Relaxed structures: amorphous Fe63Ni23Nb14

A learned potential made each cell by melting and quenching, and DFT then relaxed it at 0 K.

A cell of the glass, with its volume free (63 Fe, 14 Nb and 23 Ni atoms), relaxed in r2SCAN:
100
Lattice="10.7934 0 0 0 10.7934 0 0 0 10.7934" pbc="T T T"
Fe 1.799 6.244 0.087
Fe 9.005 4.599 0.227
Fe 3.351 8.201 0.383
Fe 4.967 10.147 0.355
Ni 3.779 1.476 0.62
Fe 3.995 5.746 0.589
Nb 7.677 10.405 0.617
Fe 2.327 3.614 0.79
Nb 6.392 4.91 1.045
Fe 8.054 7.036 1.095
Ni 9.686 8.807 1.144
Ni 8.059 2.564 1.293
Fe 10.061 0.929 1.42
Fe 1.151 9.286 1.46
Fe 5.987 1.657 1.566
Fe 10.627 3.365 1.569
Ni 1.712 0.978 1.733
Nb 10.758 6.25 1.772
Fe 5.431 7.794 1.756
Ni 4.367 3.478 1.909
Ni 8.599 4.746 2.468
Fe 3.35 9.852 2.461
Fe 2.67 7.386 2.582
Fe 2.169 4.966 2.704
Ni 5.789 10.138 2.676
Ni 4.074 1.343 3.044
Fe 4.687 5.611 2.985
Fe 7.626 8.539 2.976
Fe 8.197 0.122 3.104
Fe 1.293 2.636 3.259
Ni 6.52 3.541 3.265
Fe 6.945 6.291 3.305
Ni 0.216 8.326 3.345
Nb 0.074 10.779 3.634
Nb 8.965 2.441 3.662
Ni 9.333 6.703 3.816
Fe 10.462 4.463 3.915
Fe 4.776 8.136 3.922
Ni 3.539 3.484 4.068
Fe 6.314 1.183 4.162
Fe 1.088 6.415 4.337
Fe 2.365 0.878 4.62
Ni 9.112 9.196 4.691
Ni 2.389 8.749 4.817
Fe 4.476 10.386 4.785
Ni 8.052 4.807 4.853
Fe 3.479 6.098 4.857
Ni 6.691 9.534 4.999
Fe 1.54 4.145 5.24
Fe 5.436 4.318 5.225
Fe 0.282 2.016 5.446
Fe 5.935 6.634 5.394
Fe 4.4 1.899 5.68
Fe 8.123 7.184 5.728
Fe 7.03 2.697 5.765
Nb 8.76 0.543 5.943
Nb 10.773 7.947 5.998
Fe 10.162 5.478 6.206
Fe 0.781 10.521 6.18
Ni 9.352 3.271 6.278
Ni 3.389 3.895 6.506
Nb 4.417 8.355 6.563
Fe 2.133 6.213 6.703
Ni 3.17 10.55 6.734
Nb 6.047 0.466 7.047
Fe 2.083 1.933 7.061
Fe 7.791 9.11 7.098
Nb 7.297 4.976 7.229
Fe 4.598 5.725 7.157
Ni 1.926 8.534 7.418
Ni 0.744 3.829 7.545
Fe 5.415 3.171 7.839
Fe 10.385 1.513 7.929
Fe 9.137 7.021 7.947
Fe 10.125 9.564 7.899
Fe 7.945 2.332 7.954
Fe 6.406 7.369 7.981
Fe 0.671 6.218 8.44
Ni 1.469 10.71 8.478
Fe 9.443 4.399 8.592
Fe 8.282 0.115 8.734
Nb 3.925 1.147 8.791
Fe 3.722 9.344 8.93
Nb 2.865 4.408 8.955
Fe 3.407 6.958 8.955
Fe 6.14 9.691 9.062
Fe 5.426 5.376 9.315
Fe 7.144 3.661 9.705
Ni 7.702 6.084 9.659
Fe 8.386 8.57 9.655
Fe 6.408 1.389 9.817
Nb 0.975 8.444 9.773
Nb 1.225 1.957 10.03
Fe 9.195 2.113 10.103
Fe 0.45 4.38 10.161
Fe 9.991 6.659 10.235
Fe 10.292 10.574 10.158
Fe 5.749 7.625 10.286
Fe 4.735 3.289 10.351
Fe 2.475 10.46 10.684

A cell of the glass, with its volume free (63 Fe, 14 Nb and 23 Ni atoms), relaxed in r2SCAN:
100
Lattice="10.7837 0 0 0 10.7837 0 0 0 10.7837" pbc="T T T"
Fe 3.244 0.901 0.14
Nb 2.669 3.779 0.34
Fe 6.902 3.214 0.356
Ni 0.841 1.981 0.455
Fe 9.328 2.566 0.464
Fe 8.825 4.874 0.544
Fe 7.918 7.184 0.747
Nb 9.914 10.77 0.724
Fe 0.895 8.621 0.84
Nb 7.241 9.598 0.807
Fe 5.739 1.119 0.922
Fe 10.315 6.592 0.892
Ni 1.696 6.004 1.054
Fe 4.436 9.805 1.245
Ni 4.06 5.799 1.635
Ni 3.044 7.926 1.551
Fe 1.822 10.707 1.641
Fe 4.562 3.165 1.784
Ni 7.926 1.265 1.914
Nb 6.496 5.356 1.903
Ni 9.564 8.5 2.004
Nb 0.139 4.178 2.076
Fe 5.398 7.921 2.333
Ni 2.176 2.274 2.393
Ni 8.465 3.541 2.505
Fe 4.036 0.873 2.707
Fe 10.565 1.624 2.746
Ni 8.966 6.082 2.936
Fe 2.562 4.583 3
Fe 7.57 8.142 3.146
Fe 6.209 10.447 3.117
Fe 0.276 9.966 3.217
Fe 6.181 2.369 3.301
Nb 0.896 7.133 3.374
Fe 8.686 10.422 3.492
Fe 2.844 9.329 3.58
Fe 3.6 6.891 3.718
Fe 4.846 4.747 4.039
Fe 2.115 0.742 4.301
Ni 3.731 2.739 4.289
Fe 7.355 4.51 4.302
Fe 6.258 6.749 4.42
Fe 9.583 8.162 4.509
Nb 8.507 2.088 4.631
Ni 1.32 3.032 4.561
Fe 5.017 8.787 4.648
Nb 10.212 4.613 4.782
Ni 4.646 0.551 4.918
Fe 10.748 1.133 5.089
Fe 2.097 5.441 5.155
Ni 7.471 8.917 5.41
Fe 6.867 0.348 5.532
Fe 0.655 9.443 5.492
Ni 8.416 6.393 5.563
Fe 6.009 2.742 5.713
Fe 2.46 7.904 5.687
Fe 4.364 6.645 6.027
Fe 0.184 7.028 6.078
Ni 6.181 5.18 6.23
Fe 2.912 10.113 6.207
Fe 9.275 10.41 6.165
Fe 3.987 4.318 6.367
Ni 8.246 3.944 6.486
Nb 3.474 1.898 6.831
Fe 5.198 9.75 6.843
Fe 10.261 2.675 6.981
Fe 1.538 3.732 6.966
Fe 6.38 7.699 7.039
Fe 0.918 0.631 7.302
Fe 8.117 1.647 7.383
Fe 10.231 5.238 7.399
Ni 9.129 8.076 7.356
Fe 5.749 1.127 7.665
Nb 2.272 6.105 7.706
Fe 7.771 5.9 7.763
Fe 7.478 9.963 7.923
Fe 3.869 8.224 8.094
Nb 0.983 8.86 8.051
Nb 6.169 3.599 8.282
Ni 5.053 6.031 8.364
Fe 3.186 0.04 8.525
Ni 9.661 10.422 8.558
Fe 3.426 4.049 8.675
Fe 1.856 2.201 8.998
Fe 8.689 3.771 9.014
Fe 10.201 1.752 9.198
Ni 7.272 7.936 9.232
Fe 9.333 6.375 9.427
Nb 5.364 10.101 9.556
Ni 4.729 2.134 9.698
Nb 0.418 4.376 9.724
Ni 0.889 7.057 9.698
Fe 7.629 1.208 9.804
Ni 1.077 10.717 9.849
Fe 7.002 5.556 9.96
Fe 3.233 6.42 10.1
Fe 9.528 8.655 10.102
Fe 2.879 9.057 10.206
Fe 4.961 4.651 10.528
Fe 5.311 7.488 10.684

A cell of the glass, with its volume free (63 Fe, 14 Nb and 23 Ni atoms), relaxed in r2SCAN:
100
Lattice="10.8001 0 0 0 10.8001 0 0 0 10.8001" pbc="T T T"
Fe 2.434 2.305 0.098
Ni 2.97 8.204 0.305
Ni 7.661 9.91 0.268
Fe 8.996 1.377 0.403
Fe 9.962 3.796 0.441
Fe 5.515 4.98 0.427
Fe 5.244 10.605 0.441
Fe 0.466 8.249 0.499
Fe 5.013 2.354 0.951
Fe 7.486 3.406 0.997
Fe 8.686 7.958 1
Fe 0.43 1.387 1.187
Fe 3.264 4.116 1.608
Fe 7.065 0.884 1.72
Fe 9.628 5.866 1.67
Nb 1.465 6.063 1.652
Fe 7.048 6.341 1.71
Fe 4.447 6.974 1.96
Ni 1.286 10.041 2.023
Ni 3.886 9.623 2.058
Fe 2.768 1.34 2.25
Fe 0.721 3.456 2.344
Nb 9.404 10.243 2.316
Ni 5.535 4.615 2.628
Ni 9.094 2.164 2.722
Nb 6.417 9.061 2.711
Ni 2.325 8.076 2.753
Fe 10.594 7.911 2.903
Fe 5.009 0.769 3.03
Fe 6.566 2.672 3.239
Ni 0.589 1.084 3.458
Nb 8.181 4.608 3.534
Fe 8.377 7.366 3.495
Fe 4.085 2.965 3.761
Fe 3.791 5.694 3.912
Fe 6.105 6.54 3.942
Fe 7.348 0.505 3.991
Ni 1.762 4.715 3.987
Fe 10.378 5.691 4.067
Fe 4.204 8.109 4.387
Fe 0.36 9.597 4.449
Nb 2.769 10.38 4.352
Ni 10.439 3.189 4.552
Fe 1.442 7.131 4.601
Ni 8.681 9.324 4.692
Fe 9.547 0.846 4.805
Fe 1.948 2.476 4.759
Ni 5.926 4.357 5.05
Ni 5.272 10.365 5.023
Fe 8.099 2.711 5.319
Fe 5.807 2.032 5.543
Fe 6.502 8.372 5.481
Fe 7.802 6.399 5.723
Fe 10.049 7.661 5.752
Fe 3.444 4.194 5.853
Fe 1.03 0.721 6.019
Fe 3.676 1.434 6.015
Ni 9.502 4.74 6.134
Fe 1.034 4.411 6.246
Ni 2.911 6.687 6.236
Nb 7.391 0.057 6.414
Fe 5.147 6.192 6.373
Fe 1.544 8.856 6.535
Ni 10.016 10.102 6.583
Fe 4.432 8.99 6.788
Nb 9.906 2.223 7.113
Ni 8.276 8.615 7.129
Fe 0.707 6.556 7.343
Fe 4.866 3.37 7.448
Nb 7.264 4.475 7.363
Fe 2.825 10.67 7.575
Ni 7.082 1.974 7.781
Fe 9.057 6.419 7.864
Nb 2.086 2.515 7.999
Fe 6.558 7.335 8.011
Fe 2.758 5.098 8.116
Ni 0.63 0.115 8.359
Fe 10.547 4.447 8.538
Fe 3.695 7.346 8.477
Fe 10.441 8.5 8.458
Nb 8.878 0.04 8.847
Nb 4.675 1.165 8.764
Fe 6.504 9.89 8.809
Fe 5.249 5.531 8.853
Ni 1.851 8.872 8.985
Fe 4.242 9.508 9.244
Fe 8.612 2.955 9.376
Ni 8.293 8.181 9.491
Ni 6.233 3.423 9.559
Fe 1.549 6.658 9.626
Fe 0.102 2.004 9.685
Fe 3.88 3.677 9.774
Fe 6.861 1.279 10.144
Nb 7.822 5.581 10.109
Fe 10.159 6.359 10.124
Fe 1.426 4.318 10.37
Nb 2.299 10.76 10.529
Fe 3.506 5.925 10.598
Nb 5.757 7.842 10.641
Ni 10.45 10.286 10.627

A cell of the glass, with its volume free (63 Fe, 14 Nb and 23 Ni atoms), relaxed in r2SCAN:
100
Lattice="10.7958 0 0 0 10.7958 0 0 0 10.7958" pbc="T T T"
Nb 8.846 10.308 0.018
Fe 2.404 2.038 0.294
Fe 2.832 7.22 0.273
Fe 0.452 8.782 0.34
Ni 3.689 4.48 0.506
Nb 5.428 6.237 0.511
Ni 4.939 2.512 0.848
Fe 0.287 3.236 0.825
Fe 7.013 1.07 1.036
Fe 4.67 0.01 1.19
Fe 9.439 4.885 1.176
Nb 7.057 3.771 1.342
Fe 0.599 6.304 1.29
Fe 6.678 8.789 1.401
Ni 7.777 6.484 1.456
Fe 9.346 8.24 1.645
Ni 2.227 10.583 1.612
Fe 9.388 1.861 1.856
Fe 4.183 8.51 1.966
Fe 10.648 10.411 2.101
Fe 3.285 6.168 2.296
Fe 1.013 1.621 2.474
Ni 3.45 1.808 2.553
Nb 2.107 3.947 2.567
Nb 1.455 8.357 2.643
Fe 8.335 10.547 2.589
Ni 4.729 4.049 2.658
Ni 6.056 10.323 3.023
Fe 5.822 1.815 3.186
Nb 5.809 6.423 3.223
Ni 8.313 4.855 3.306
Fe 9.894 6.652 3.415
Fe 7.715 8.184 3.643
Fe 10.479 3.699 3.747
Ni 8.06 2.297 3.788
Nb 3.571 10.505 3.817
Ni 1.392 6.043 3.858
Fe 9.868 9.179 3.948
Fe 10.084 1 4.24
Fe 3.298 7.599 4.244
Ni 5.41 8.693 4.446
Fe 6.276 4.136 4.452
Fe 3.822 5.275 4.613
Fe 1.579 1.981 4.748
Fe 1.21 10.299 4.773
Fe 7.608 10.752 4.862
Nb 4.046 2.692 4.997
Fe 0.78 7.978 5.299
Fe 1.834 4.34 5.38
Ni 7.52 6.052 5.352
Fe 8.567 3.867 5.516
Fe 10.604 5.644 5.613
Fe 5.303 0.051 5.73
Fe 9.121 7.568 5.721
Fe 6.576 2.154 5.8
Ni 3.559 8.959 6.045
Nb 5.247 6.834 6.144
Ni 7.168 8.796 6.11
Ni 8.892 1.545 6.206
Fe 2.977 0.53 6.324
Fe 10.685 3.229 6.403
Nb 9.813 9.857 6.411
Fe 2.343 6.582 6.47
Fe 0.548 0.921 6.854
Fe 2.219 2.724 7.052
Fe 3.863 4.623 7.087
Nb 6.613 4.332 7.322
Fe 1.672 9.335 7.371
Fe 4.757 2.175 7.518
Ni 9.272 5.285 7.473
Fe 10.619 7.393 7.592
Nb 7.095 0.376 7.657
Fe 7.7 6.899 7.805
Fe 1.213 4.945 7.871
Ni 4.203 10.248 8.033
Fe 8.727 3.05 8.071
Fe 5.938 8.686 8.087
Fe 3.517 7.883 8.295
Fe 8.467 9.066 8.435
Fe 9.644 0.863 8.611
Fe 2.149 0.88 8.672
Fe 5.532 6.397 8.758
Ni 0.004 9.606 8.984
Fe 0.522 2.735 9.066
Fe 3.036 3.31 9.181
Ni 3.305 5.722 9.16
Ni 1.26 7.189 9.326
Fe 6.96 2.259 9.54
Fe 5.329 4.04 9.541
Fe 10.151 4.859 9.609
Nb 4.664 1.09 9.729
Fe 7.679 5.121 9.848
Fe 9.59 7.214 10.027
Ni 6.536 10.207 9.99
Ni 7.29 7.768 10.135
Nb 2.553 9.675 10.152
Fe 4.872 8.638 10.341
Ni 9.069 2.608 10.459
Fe 1.583 4.819 10.504
Fe 0.344 0.802 10.761
